Relaxed crystal structures

ZnInAlO4 (Cmcm), relaxed in r2SCAN:
{"group": "Cmcm", "cell": {"a": 5.771, "b": 8.797, "c": 6.348}, "sites": [["Zn", "4c", 0, 0.3353, 0.25], ["In", "4a", 0, 0, 0], ["Al", "4c", 0, 0.6494, 0.25], ["O", "8f", 0, 0.2409, 0.5213], ["O", "8g", 0.2355, 0.5143, 0.25]]}

ZnInGaTe4 (I-4), relaxed in r2SCAN:
{"group": "I-4", "cell": {"a": 6.062, "c": 12.353}, "sites": [["Zn", "2a", 0, 0, 0], ["In", "2c", 0, 0.5, 0.25], ["Ga", "2b", 0, 0, 0.5], ["Te", "8g", 0.2224, 0.2734, 0.6265]]}

Zn3InAlO6 (R3m), relaxed in r2SCAN:
{"group": "R3m", "cell": {"a": 3.249, "c": 41.285}, "sites": [["Zn", "3a", 0, 0, 0], ["Zn", "3a", 0, 0, 0.1222], ["Zn", "3a", 0, 0, 0.5184], ["In", "3a", 0, 0, 0.2592], ["Al", "3a", 0, 0, 0.3944], ["O", "3a", 0, 0, 0.0612], ["O", "3a", 0, 0, 0.1699], ["O", "3a", 0, 0, 0.349], ["O", "3a", 0, 0, 0.44], ["O", "3a", 0, 0, 0.5659], ["O", "3a", 0, 0, 0.9527]]}
